Relaxed point defects in LaPdIn5 (P4/mmm)

Each is one defect in a periodic cell, named by the atoms that it adds and removes. Nearby atoms may have rearranged, and its site needn't be the most stable one. Unless it was free, the lattice is the bulk crystal's, which may come from another functional.

One In vacancy (In39La8Pd8), relaxed in PBEsol:
55
Lattice="0 -9.4165 7.5587 -9.4165 0 7.5587 -18.8331 -18.8331 15.1175" pbc="T T T"
Pd -4.702 -4.702 3.805
In -2.338 -4.718 5.273
In -4.718 -2.338 5.273
In -7.062 -7.062 7.559
In -9.406 -11.787 9.844
In -4.718 -11.787 9.844
In -11.787 -9.406 9.844
In -11.787 -4.718 9.844
In -7.062 -9.428 9.851
In -9.428 -7.062 9.851
Pd -9.422 -9.422 11.313
Pd -4.702 -9.422 11.313
Pd -9.422 -4.702 11.313
Pd -9.422 -14.119 11.363
Pd -14.119 -9.422 11.363
In -11.787 -14.135 12.832
In -7.062 -14.113 12.826
In -14.135 -11.787 12.832
In -9.406 -11.754 12.832
In -11.754 -9.406 12.832
In -7.062 -9.322 12.848
In -14.113 -7.062 12.826
In -9.322 -7.062 12.848
La -18.829 -18.829 15.117
La -14.128 -18.829 15.117
In -11.789 -16.479 15.117
La -18.829 -14.128 15.117
La -14.128 -14.128 15.117
La -9.422 -14.119 15.117
In -16.479 -11.789 15.117
In -11.771 -11.771 15.117
La -14.119 -9.422 15.117
In -18.823 -21.171 17.403
In -14.135 -21.171 17.403
In -21.171 -18.823 17.403
In -16.479 -18.738 17.387
In -18.738 -16.479 17.387
In -14.22 -16.479 17.387
In -16.479 -14.22 17.387
In -21.171 -14.135 17.403
Pd -18.839 -18.839 18.922
In -16.479 -23.636 20.407
In -18.823 -21.204 20.391
In -21.204 -18.823 20.391
In -16.479 -18.845 20.384
In -23.636 -16.479 20.407
In -18.845 -16.479 20.384
In -21.169 -25.895 22.676
La -23.536 -23.536 22.676
In -25.895 -21.169 22.676
In -21.187 -21.187 22.676
La -18.839 -18.839 22.676
In -23.53 -25.895 24.968
In -25.895 -23.53 24.968
Pd -23.535 -23.535 26.43
